Relaxed structures: amorphous SiO2/HfO2 with an oxide layer of 50% Po and 50% Y

Each slab has the added oxide between SiO2 below and HfO2 above. Learned potentials melted, quenched and relaxed it. DFT then relaxed only its middle, for up to 12 steps.

A slab (Hf24O110Po4Si24Y4), relaxed in r2SCAN:
166
Lattice="10.5 0 0 0 10.5 0 0 0 29" pbc="T T F"
O 3.78 10.468 5
O 1.109 0.936 5.079
O 9.047 0.356 5.29
O 6.567 9.819 5.259
O 8.426 7.992 5.417
Si 2.573 0.771 5.76
Si 8.095 9.594 5.791
Si 10.237 1.318 5.914
O 10.096 2.97 5.924
O 6.473 6.124 5.916
Si 5.128 10.182 5.924
O 3.135 2.263 6.098
O 8.878 5.301 6.163
Si 7.968 6.648 6.273
O 5.051 3.951 6.444
O 5.435 1.147 6.606
O 4.681 8.892 6.809
Si 4.541 2.48 6.894
Si 9.962 4.317 6.886
Si 5.628 5.337 7.067
O 0.673 5.413 7.166
O 2.347 10.496 7.195
O 8.275 9.634 7.404
O 10.433 0.871 7.469
O 2.32 7.533 7.584
O 4.578 6.407 7.674
O 7.896 7.128 7.842
Si 3.906 7.888 7.823
O 10.276 7.886 8.047
Si 0.96 6.769 8.06
Si 1.273 0.52 8.3
O 9.624 3.639 8.333
O 6.603 4.826 8.265
Si 8.754 8.41 8.356
O 4.354 2.448 8.501
O 1.597 2.066 8.851
O 3.973 8.618 9.259
O 2.701 4.422 9.445
O 1.163 6.4 9.634
O 1.202 10.149 9.657
Si 3.815 3.278 9.765
Si 6.615 4.226 9.8
Po 0.098 2.885 9.93
O 8.595 8.766 9.899
O 9.672 1.06 10.007
O 7.211 2.713 10.027
O 5.074 4.148 10.327
Si 2.394 5.71 10.426
O 6.158 8.057 10.4
O 6.915 0.127 10.519
Si 4.563 8.008 10.64
O 3.748 6.585 10.723
Si 0.168 0 10.906
O 3.248 2.312 10.92
O 7.446 5.138 10.864
Si 7.326 9.096 10.895
Si 6.98 1.58 11.215
O 0.127 9.138 11.736
O 5.548 1.776 11.936
O 1.961 5.214 11.868
O 4.21 8.836 11.968
O 0.356 1.156 12.132
O 8.198 1.669 12.297
Si 3.991 1.984 12.342
Si 7.034 5.41 12.435
O 7.673 8.945 12.426
O 5.781 6.409 12.567
O 10.031 3.497 12.818
O 3.39 0.599 12.927
Si 9.628 1.949 13.036
O 6.511 3.998 13.105
O 8.191 6.087 13.335
O 3.583 3.131 13.383
Y 3.816 5.482 13.373
Po 0.043 5.556 13.401
Si 3.929 9.634 13.358
Po 0.617 9.397 13.897
Y 6.742 7.922 14.054
O 2.62 8.917 14.053
O 5.261 9.667 14.275
O 1.867 5.46 14.435
O 9.636 1.317 14.522
O 0.109 7.58 14.481
Si 6.138 3.562 14.636
O 5.71 1.971 14.704
O 4.639 7.065 14.757
O 4.851 4.405 15.162
O 9.869 5.123 15.275
O 7.389 3.795 15.577
Y 3.41 2.812 15.717
O 8.058 9.52 15.875
O 3.6 0.57 16.043
O 0.886 10.111 15.955
Po 5.766 0.593 16.226
O 6.976 7.032 16.248
Hf 9.458 0.573 16.461
Hf 8.267 5.276 16.469
Y 1.129 6.006 16.475
O 1.737 3.791 16.627
Hf 4.718 7.141 16.66
O 2.688 7.572 16.759
Hf 2.557 9.568 16.974
O 5.091 2.209 17.335
O 9.631 6.762 17.338
O 7.821 1.357 17.391
Hf 8.198 8.255 17.495
O 4.704 9.068 17.528
O 10.365 1.845 17.822
O 9.077 4.136 17.816
O 4.954 5.599 17.804
O 9.712 9.534 17.832
Hf 1.151 3.296 18.434
O 0.997 5.333 18.631
O 2.828 2.462 18.802
O 7.629 6.185 18.782
O 1.872 9.748 18.774
O 7.132 9.151 18.88
Hf 8.53 2.461 19.002
Hf 4.791 2.436 19.334
O 6.748 3.386 19.301
Hf 9.672 5.781 19.309
Hf 5.834 5.532 19.559
Hf 5.368 9.212 19.565
Hf 0.093 9.579 19.616
O 4.644 0.534 19.982
O 9.456 0.676 20.04
O 4.798 7.385 19.985
O 9.785 7.719 19.979
O 9.694 3.87 20.079
O 4.391 4.212 20.119
O 0.458 2.315 21.703
O 5.711 2.315 21.708
O 0.461 5.811 21.701
O 5.71 5.817 21.709
O 0.46 9.312 21.703
O 5.714 9.312 21.707
O 3.185 2.318 21.905
O 8.431 2.316 21.896
O 3.184 5.819 21.903
O 8.433 5.819 21.896
O 3.183 9.32 21.904
O 8.435 9.316 21.897
Hf 4.299 0.568 22.196
Hf 9.548 0.568 22.184
Hf 4.3 4.07 22.193
Hf 9.548 4.067 22.182
Hf 4.297 7.57 22.195
Hf 9.55 7.567 22.183
Hf 1.712 2.317 23.289
Hf 6.965 2.315 23.29
Hf 1.711 5.815 23.289
Hf 6.967 5.817 23.29
Hf 1.71 9.316 23.29
Hf 6.967 9.314 23.29
O 0.419 0.567 23.658
O 2.859 0.568 23.72
O 5.673 0.566 23.665
O 8.114 0.566 23.712
O 0.418 4.067 23.657
O 2.86 4.067 23.717
O 5.672 4.069 23.666
O 8.113 4.067 23.709
O 0.418 7.567 23.658
O 2.857 7.567 23.718
O 5.671 7.572 23.665
O 8.115 7.565 23.713

A slab (Hf24O110Po4Si24Y4), relaxed in r2SCAN:
166
Lattice="10.5 0 0 0 10.5 0 0 0 29" pbc="T T F"
O 2.121 7.28 5.043
O 0.8 4.905 5.059
O 3.674 9.359 5.348
O 0.813 2.128 5.404
O 10.127 7.461 5.414
O 4.831 1.484 5.452
O 3.021 3.514 5.519
Si 0.868 6.426 5.626
O 6.137 9.443 5.683
Si 1.425 3.586 5.807
O 0.05 10.174 5.817
Si 4.831 10.38 5.926
Si 3.241 7.932 6.014
Si 4.372 2.923 6.208
O 5.405 4.219 6.192
O 4.287 6.705 6.199
O 6.742 6.724 6.435
Si 9.913 8.779 6.367
Si 0.687 0.964 6.554
O 8.355 8.876 6.597
Si 6.857 8.357 6.679
Si 5.452 5.758 6.806
O 1.055 6.288 7.245
O 2.126 0.716 7.297
O 1.073 3.748 7.382
O 2.691 8.242 7.532
O 4.603 10.493 7.519
O 10.264 1.556 7.778
O 4.023 2.496 7.751
O 0.096 8.623 7.83
Si 3.498 0.993 8.149
Si 1.317 7.613 8.135
O 6.269 8.581 8.165
O 5.309 5.519 8.412
Si 0.381 2.865 8.537
O 9.541 3.63 9.078
O 6.925 3.753 9.531
Si 5.982 9.173 9.6
O 6.802 0.083 9.734
Si 5.62 4.679 9.74
O 1.447 7.234 9.672
O 3.485 0.888 9.768
O 1.376 2.562 9.781
O 4.407 9.077 10.001
O 4.321 3.797 10.136
Si 8.385 3.465 10.177
O 6.796 8.196 10.604
O 1.648 9.809 10.659
Si 3.289 10.044 10.723
O 8.36 1.97 10.811
Si 7.86 0.431 10.915
O 1.59 4.979 10.942
O 5.92 5.684 10.963
O 9.245 10.032 10.99
Si 1.315 6.588 11.147
Po 2.742 3.421 11.281
O 8.682 4.521 11.359
O 10.243 6.674 11.599
Si 6.391 7.08 11.65
Po 0.36 0.139 12.073
O 2.304 7.225 12.192
O 7 0.135 12.257
Si 9.068 5.804 12.252
O 3.617 10.107 12.283
O 7.737 6.71 12.492
O 5.212 7.429 12.671
O 3.659 4.486 12.989
Y 3.393 8.376 13.54
O 0.62 9.267 13.455
O 9.477 5.289 13.738
Si 7.429 0.242 13.809
Po 5.317 5.264 13.837
O 9.008 0.577 13.879
O 7.374 3.563 14.029
O 3.375 1.592 14.241
O 6.172 1.16 14.422
Si 8.726 4.192 14.651
O 7.391 9.356 14.691
Si 4.592 0.769 14.87
O 9.883 3.069 15.016
O 4.599 9.652 15.104
O 5.002 6.91 15.176
Y 9.765 9.247 15.3
O 4.823 4.144 15.463
O 1.8 5.046 15.472
Y 2.871 3.198 15.796
O 0.687 7.805 15.964
Hf 6.197 8.335 16.015
O 0.405 0.706 16.061
Y 6.508 2.908 16.079
O 8.088 4.708 16.065
Si 9.83 1.924 16.154
O 8.296 1.403 16.431
O 4.661 1.482 16.355
O 8.047 7.523 16.36
Po 1.221 6.185 17.016
O 10.276 2.516 17.621
Hf 7.882 5.972 17.721
O 3.008 7.183 17.744
O 6.273 9.742 17.738
O 2.615 1.958 17.817
O 3.08 4.467 17.843
O 5.971 7.175 17.79
O 6.219 4.572 17.919
O 9.659 10.001 18.035
O 9.67 5.217 18.105
O 2.706 9.976 18.084
O 6.247 1.835 18.162
Hf 7.884 0.624 18.348
Hf 1.008 0.732 18.278
Hf 4.364 0.8 18.299
Hf 4.476 5.868 18.347
O 0.861 7.532 19.245
O 8.096 7.476 19.236
Hf 9.839 3.66 19.427
Hf 2.664 8.469 19.429
O 8.257 2.206 19.497
Hf 2.638 3.33 19.499
Hf 6.185 8.496 19.486
Hf 6.334 3.339 19.567
Hf 9.757 8.605 19.564
O 0.946 2.132 19.736
O 4.383 2.196 19.716
O 4.454 7.375 19.797
O 7.934 4.679 19.949
O 4.636 9.935 19.878
O 1.077 4.66 19.976
O 4.568 4.697 19.991
O 7.857 9.917 19.987
O 0.966 9.956 19.971
O 2.75 3.532 21.608
O 6.247 3.533 21.61
O 9.749 3.528 21.612
O 2.749 8.78 21.624
O 6.248 8.781 21.624
O 9.748 8.777 21.622
O 2.75 0.806 21.811
O 6.252 0.806 21.814
O 9.75 0.801 21.816
O 2.749 6.058 21.809
O 6.254 6.058 21.814
O 9.751 6.056 21.809
Hf 1 4.943 22.094
Hf 4.5 4.946 22.094
Hf 8.002 4.944 22.097
Hf 1.001 10.191 22.107
Hf 4.5 10.193 22.107
Hf 7.999 10.191 22.109
Hf 2.751 2.282 23.193
Hf 6.25 2.282 23.195
Hf 9.751 2.277 23.196
Hf 2.75 7.525 23.203
Hf 6.252 7.527 23.205
Hf 9.752 7.524 23.203
O 1.001 1.134 23.626
O 4.501 1.135 23.624
O 8.001 1.132 23.629
O 1.003 3.572 23.565
O 4.497 3.574 23.565
O 7.996 3.571 23.567
O 1 6.378 23.625
O 4.5 6.379 23.623
O 8.006 6.377 23.628
O 1 8.819 23.579
O 4.499 8.819 23.579
O 7.995 8.818 23.581

A slab (Hf24O110Po4Si24Y4), relaxed in r2SCAN:
166
Lattice="10.5 0 0 0 10.5 0 0 0 29" pbc="T T F"
O 8.537 1.519 5.083
O 7.627 9.33 5.119
O 7.318 6.586 5.185
O 9.685 7.836 5.315
O 0.241 3.421 5.426
O 8.149 4.062 5.358
O 1.026 5.926 5.589
Si 9.214 2.897 5.742
O 5.529 4.662 5.73
Si 8.112 7.9 5.75
Si 7.677 0.293 5.814
Si 7.079 5.138 5.92
O 2.837 4.144 5.977
O 6.146 0.677 6.247
Si 1.261 4.443 6.227
Si 0.442 7.311 6.168
O 1.574 8.473 6.434
Si 4.309 4.074 6.656
O 4.557 2.524 6.968
O 8.451 0.153 7.232
O 9.367 2.627 7.34
O 7.882 7.853 7.37
O 7.405 5.312 7.511
Si 5.653 1.527 7.567
O 10.353 6.924 7.619
O 3.285 7.091 7.732
O 0.984 4.418 7.847
Si 2.449 8.462 7.817
Si 8.473 1.536 8.1
O 4.376 4.827 8.09
O 7.002 2.208 8.17
O 3.362 9.729 8.165
Si 7.291 6.694 8.36
O 5.745 7.101 8.508
Si 4.351 6.326 8.666
O 5.051 0.868 8.922
Si 0.161 7.5 9.095
O 1.561 8.29 9.146
O 9.27 1.052 9.426
Si 0.269 4.559 9.373
O 9.708 8.753 9.475
Si 4.081 10.234 9.493
O 8.154 6.687 9.717
O 9.21 4.074 9.773
O 0.282 6.12 9.925
O 7.459 9.82 9.989
Si 9.05 10.086 10.059
O 3.976 6.24 10.223
O 4.956 9.078 10.238
O 1.359 3.783 10.31
O 2.93 0.113 10.552
O 6.428 3.875 10.99
Si 6.381 9.208 10.994
Si 8.112 3.992 11.082
Si 8.227 6.908 11.355
O 3.724 3.497 11.631
O 6.848 7.758 11.568
O 9.611 10.256 11.585
Si 2.168 4.025 11.7
O 8.545 2.756 11.948
O 8.28 5.412 11.92
Si 2.367 10.275 12.028
O 9.457 7.724 12.069
Si 5.266 3.779 12.181
O 2.253 5.603 12.179
O 1.376 8.927 12.162
O 6.171 10.226 12.222
Po 3.935 6.819 12.281
O 1.513 0.989 12.526
Si 10.245 9.07 12.589
Y 10.015 1.691 12.929
O 1.185 3.511 12.9
O 5.207 5.322 12.907
O 3.652 10.02 13.019
O 5.575 2.776 13.392
Si 5.228 9.779 13.475
O 5.348 8.209 13.811
O 10.059 9.733 14.019
O 3.086 6.704 14.349
Y 1.247 5.279 14.401
O 5.728 0.061 14.788
Po 2.135 1.974 14.916
O 10.337 1.941 15
O 9.733 5.332 15.095
O 0.687 7.379 15.204
O 7.804 7.516 15.175
Po 2.313 8.579 15.153
Y 6.184 5.834 15.266
Hf 5.885 2.253 15.393
O 7.649 2.934 15.642
O 1.581 0.146 15.868
O 1.725 3.699 15.873
O 4.977 4.032 15.903
O 3.866 1.469 15.997
Hf 6.668 8.937 16.065
O 8.033 10.383 16.098
Hf 9.935 0.224 16.275
Hf 9.443 7.012 16.299
O 5.227 7.325 16.354
Y 9.436 3.712 16.628
O 7.871 5.568 16.893
O 2.879 8.453 16.977
O 10.361 8.953 17.286
O 5.373 9.653 17.539
O 10.285 1.741 17.574
O 5.603 2.051 17.572
O 10.372 5.739 17.627
Hf 3.937 0.576 17.918
Hf 4.258 3.797 17.871
O 7.553 8.155 17.863
O 2.921 5.325 18.124
O 5.495 5.506 18.122
Hf 4.035 7.118 18.083
O 2.878 2.399 18.388
O 2.255 0.013 18.8
O 7.919 3.698 18.833
Po 7.336 5.719 18.869
Hf 0.877 9.007 19.136
O 7.689 0.426 19.162
Hf 1.047 1.866 19.181
Hf 1.119 5.731 19.179
O 2.321 7.506 19.204
Hf 6.547 9.34 19.207
Hf 6.706 2.117 19.295
O 0.415 3.799 19.588
O 5.223 7.649 19.612
O 5.102 0.441 19.683
O 5.15 3.526 19.68
O 10.338 7.299 19.737
O 10.459 0.247 19.777
O 1.166 2.067 21.341
O 6.413 2.072 21.321
O 1.164 5.572 21.344
O 6.411 5.576 21.323
O 1.165 9.074 21.343
O 6.411 9.083 21.319
O 3.884 2.074 21.525
O 9.138 2.069 21.529
O 3.882 5.576 21.521
O 9.139 5.573 21.532
O 3.882 9.075 21.523
O 9.138 9.072 21.527
Hf 5.001 0.325 21.804
Hf 10.256 0.321 21.824
Hf 5 3.825 21.804
Hf 10.253 3.82 21.826
Hf 4.999 7.327 21.802
Hf 10.254 7.323 21.826
Hf 2.42 2.071 22.923
Hf 7.661 2.07 22.91
Hf 2.421 5.573 22.924
Hf 7.662 5.574 22.91
Hf 2.42 9.073 22.924
Hf 7.662 9.074 22.908
O 1.125 0.325 23.301
O 3.57 0.322 23.341
O 6.369 0.329 23.28
O 8.811 0.32 23.342
O 1.123 3.822 23.3
O 3.568 3.825 23.339
O 6.368 3.827 23.277
O 8.807 3.82 23.341
O 1.125 7.324 23.301
O 3.569 7.323 23.34
O 6.369 7.332 23.273
O 8.809 7.324 23.343

A slab (Hf24O110Po4Si24Y4), relaxed in r2SCAN:
166
Lattice="10.5 0 0 0 10.5 0 0 0 29" pbc="T T F"
O 0.289 7.352 5.17
O 8.168 8.371 5.169
O 7.539 0.433 5.329
O 5.524 9.154 5.3
O 8.546 5.795 5.378
O 2.95 8.216 5.375
O 7.878 3.098 5.704
Si 9.219 7.242 5.703
Si 7.068 9.426 5.771
O 3.415 0.221 6.031
Si 4.06 9.236 6.03
O 9.895 1.526 6.098
O 10.325 4.081 6.075
Si 1.636 7.568 6.097
Si 8.265 1.59 6.206
O 1.94 2.366 6.224
Si 8.732 4.411 6.197
Si 0.412 2.685 6.64
O 2.099 6.208 6.87
Si 2.875 1.327 7.075
O 9.375 7.399 7.321
O 1.203 8.597 7.287
O 7.112 9.356 7.403
O 4.313 8.902 7.581
O 4.19 2.051 7.721
O 8.316 4.594 7.741
O 7.849 1.303 7.785
O 9.588 9.929 8.034
Si 10.303 8.498 8.084
O 1.874 0.763 8.265
O 0.317 2.795 8.269
O 5.764 4.244 8.27
O 3.12 4.274 8.295
Si 2.657 5.803 8.344
Si 8.041 10.284 8.37
Si 4.426 3.384 8.623
Si 7.189 4.685 8.849
O 3.954 6.67 8.8
Si 4.066 8.25 9.033
Si 0.919 1.658 9.267
O 7.281 6.205 9.444
O 1.598 6.107 9.557
O 0.082 8.158 9.659
O 2.689 8.569 9.879
O 5.339 8.58 9.897
O 7.57 9.978 9.854
O 10.115 1.144 10.094
O 7.367 3.681 10.117
O 4.726 3.197 10.246
Si 1.464 7.58 10.297
O 1.982 2.19 10.391
Si 6.488 9.221 10.806
Si 6.048 3.73 11.134
Si 7.242 6.308 11.074
O 5.972 5.364 11.502
O 7.209 7.89 11.53
Si 9.746 1.229 11.719
O 8.613 5.776 11.749
Po 10.291 4.608 11.82
O 1.358 7.293 11.901
O 5.911 10.122 11.936
Si 2.015 1.918 12.003
O 9.348 2.806 12.164
O 8.741 0.16 12.254
O 0.724 1.02 12.357
O 6.307 2.903 12.435
O 1.873 3.414 12.633
O 3.178 0.984 12.653
Y 5.596 1.137 13.365
O 2.469 9.148 13.382
Si 1.43 7.918 13.457
Y 8.314 9.003 13.623
O 10.296 4.993 13.707
Si 2.746 0.093 14.05
O 10.455 8.188 13.989
O 3.943 2.7 14.362
Po 2.546 4.096 14.632
O 2.122 6.907 14.56
O 6.763 10.114 14.613
O 4.105 0.265 14.927
O 1.504 0.605 14.902
Y 8.945 3.535 14.869
O 7.893 7.21 14.88
O 9.096 1.404 15.052
O 4.637 6.373 15.213
O 6.305 2.105 15.467
O 0.859 3.35 15.53
Si 3.265 7.03 15.777
O 9.021 9.535 15.833
O 7.43 4.685 15.995
Hf 6.513 6.374 16
Hf 7.516 0.618 16.103
Hf 4.448 1.853 16.238
Y 9.803 7.509 16.19
Hf 0.054 0.54 16.279
O 3.493 8.52 16.281
O 3.364 3.546 16.559
O 9.144 3.124 16.978
O 2.68 6.047 16.955
O 0.817 9.353 17.127
O 9.971 5.546 17.17
O 3.111 0.77 17.447
Hf 0.507 3.891 17.539
O 5.813 0.52 17.568
O 7.733 6.9 17.578
O 8.912 0.58 17.746
O 5.678 5.387 17.8
O 0.66 1.795 17.916
Hf 4.066 9.444 17.95
Hf 8.145 4.638 18.087
Hf 3.776 4.799 18.207
O 5.596 8.208 18.212
Po 7.853 8.879 18.579
O 9.743 7.994 18.732
O 4.461 2.805 18.765
O 7.393 2.771 18.915
O 2.035 3.915 18.91
O 2.769 8.516 19.037
Hf 0.892 8.998 19.037
Po 2.505 1.786 19.229
O 9.794 3.751 19.237
Hf 9.233 1.785 19.322
Hf 5.927 1.499 19.472
Hf 5.982 6.626 19.559
O 0.463 0.232 19.916
O 4.204 0.294 19.855
O 7.601 0.366 19.944
O 7.456 5.343 19.897
O 4.194 5.65 19.953
O 7.311 8.076 20.239
O 2.292 1.521 21.625
O 5.788 1.518 21.623
O 9.291 1.516 21.623
O 2.284 6.769 21.619
O 5.791 6.767 21.621
O 9.293 6.766 21.621
O 2.29 4.243 21.814
O 5.792 4.241 21.815
O 9.291 4.238 21.81
O 2.291 9.495 21.816
O 5.791 9.491 21.813
O 9.291 9.491 21.812
Hf 0.542 0.111 22.106
Hf 4.042 0.112 22.107
Hf 7.542 0.109 22.105
Hf 0.54 5.361 22.103
Hf 4.04 5.359 22.102
Hf 7.543 5.358 22.103
Hf 2.29 2.775 23.207
Hf 5.79 2.773 23.206
Hf 9.291 2.774 23.205
Hf 2.289 8.023 23.203
Hf 5.79 8.024 23.203
Hf 9.291 8.023 23.204
O 0.541 1.483 23.578
O 4.042 1.484 23.58
O 7.54 1.482 23.575
O 0.538 3.925 23.632
O 4.04 3.925 23.632
O 7.542 3.924 23.633
O 0.54 6.732 23.577
O 4.037 6.734 23.57
O 7.543 6.732 23.573
O 0.539 9.174 23.633
O 4.041 9.174 23.632
O 7.54 9.173 23.632

A slab (Hf24O110Po4Si24Y4), relaxed in r2SCAN:
166
Lattice="10.5 0 0 0 10.5 0 0 0 29" pbc="T T F"
O 8.62 4.161 5.051
O 5.714 4.137 5.243
O 0.747 5.16 5.208
O 2.702 7.331 5.336
O 5.277 7.773 5.522
O 3.892 2.138 5.67
Si 7.195 4.681 5.721
O 7.341 6.293 5.66
O 3.81 9.864 5.848
Si 10.064 4.243 5.87
Si 2.022 5.938 5.925
O 3.202 4.806 5.959
Si 4.367 3.67 6.093
Si 3.845 8.242 6.09
O 0.061 2.708 6.219
O 7.486 8.92 6.308
Si 6.628 7.547 6.376
O 9.301 0.423 6.489
Si 3.911 0.792 6.628
Si 8.727 9.537 7.14
O 9.757 8.275 7.222
Si 9.943 1.676 7.343
O 7.202 4.192 7.259
O 9.688 4.899 7.321
O 1.394 6.51 7.308
O 2.667 0.768 7.639
O 5.21 1.019 7.624
O 4.679 3.568 7.682
O 3.847 7.892 7.694
O 6.277 7.185 7.943
Si 0.535 7.675 8.028
Si 8.517 4.153 8.178
O 8.979 2.593 8.295
O 1.433 8.998 8.272
O 0.371 0.977 8.475
Si 5.148 2.332 8.611
O 8.257 10.079 8.59
Si 1.675 0.043 8.676
Si 4.896 7.31 8.801
O 4.268 5.935 9.432
O 10.49 7.117 9.438
O 6.461 2.675 9.545
O 8.26 5.088 9.468
O 4.055 1.919 9.732
O 5.074 8.335 9.988
O 2.236 0.127 10.178
Si 8.402 10.345 10.169
O 8.464 1.383 10.624
O 1.947 6.046 10.745
Si 3.48 5.504 10.814
O 9.701 9.612 10.768
O 7.093 9.739 10.845
Si 3.487 0.933 10.858
Si 0.508 6.724 10.909
Si 7.261 2.416 10.984
Si 8.285 5.243 11.075
O 3.263 3.95 11.175
Si 5.635 9.241 11.183
O 4.565 10.381 11.406
O 9.77 5.803 11.529
O 8.051 3.736 11.575
O 7.116 6.187 11.743
O 0.796 7.973 11.897
O 4.398 6.139 11.993
O 2.981 1.575 12.241
O 6.355 1.923 12.192
Si 10.278 9.185 12.226
Po 1.774 3.284 12.547
O 5.761 8.341 12.511
Si 5.765 6.718 12.575
O 0.313 10.423 13.102
O 9.104 8.592 13.206
O 2.071 4.804 13.755
O 5.864 6.496 14.154
Po 6.591 2.14 14.376
O 1.991 2.279 14.415
O 6.847 0.126 14.502
Po 8.385 6.974 14.546
Po 2.285 0.252 14.608
O 8.62 2.121 14.604
Y 9.185 10.431 14.743
O 7.214 4.517 15.126
O 3.624 8.688 15.505
O 8.162 8.627 15.606
O 4.032 0.74 15.652
O 4.422 3.618 15.747
O 0.643 0.278 15.84
O 9.755 6.132 15.751
Y 5.783 9.168 15.788
Y 2.275 4.328 15.939
Hf 5.521 5.349 15.901
Y 9.058 3.862 16.11
O 3.647 6.221 16.315
O 0.538 3.024 16.455
O 1.367 7.625 16.531
O 6.492 2.012 16.596
O 6.448 7.046 16.625
Si 2.989 7.713 16.642
Hf 4.403 2.067 17.092
Hf 0.399 1.491 17.72
O 6.066 10.106 17.732
O 8.929 2.566 17.848
O 6.045 4.76 17.84
Hf 0.121 6.721 17.822
O 9.205 0.123 17.95
O 2.947 3.159 17.904
O 1.524 5.33 17.852
O 2.141 0.523 18.045
O 9.038 5.187 18.008
O 3.361 8.34 18.14
Hf 7.376 1.304 18.337
Hf 7.245 6.444 18.388
O 8.778 7.745 18.453
O 5.344 2.031 18.893
O 0.627 8.188 19.151
O 0.536 2.785 19.349
Hf 2.051 4.209 19.436
O 5.987 7.496 19.415
Hf 2.194 9.561 19.352
Hf 5.612 9.349 19.538
Hf 9.388 9.338 19.532
Hf 9.239 3.848 19.568
Hf 5.75 3.853 19.652
O 7.534 2.655 19.864
O 3.948 4.813 20.026
O 7.437 10.289 19.973
O 0.429 0.037 20.058
O 7.408 5.182 20.066
O 0.314 5.258 20.078
O 3.933 10.27 20.103
O 2.176 3.974 21.703
O 5.674 3.98 21.701
O 9.183 3.974 21.703
O 2.179 9.224 21.711
O 5.678 9.228 21.709
O 9.187 9.223 21.712
O 9.179 1.25 21.905
O 2.175 1.252 21.906
O 5.676 1.254 21.901
O 2.177 6.502 21.904
O 5.679 6.506 21.896
O 9.18 6.503 21.901
Hf 0.428 0.138 22.197
Hf 3.925 0.14 22.193
Hf 7.426 0.141 22.193
Hf 0.428 5.389 22.189
Hf 3.928 5.392 22.185
Hf 7.428 5.393 22.184
Hf 2.176 2.729 23.291
Hf 5.675 2.729 23.285
Hf 9.177 2.727 23.289
Hf 2.179 7.975 23.295
Hf 5.68 7.976 23.291
Hf 9.181 7.974 23.294
O 0.425 1.581 23.719
O 3.927 1.584 23.715
O 7.425 1.583 23.713
O 0.426 4.023 23.665
O 3.925 4.024 23.66
O 7.425 4.023 23.655
O 0.428 6.828 23.717
O 3.932 6.829 23.713
O 7.429 6.83 23.712
O 0.431 9.27 23.674
O 3.927 9.272 23.667
O 7.43 9.272 23.665
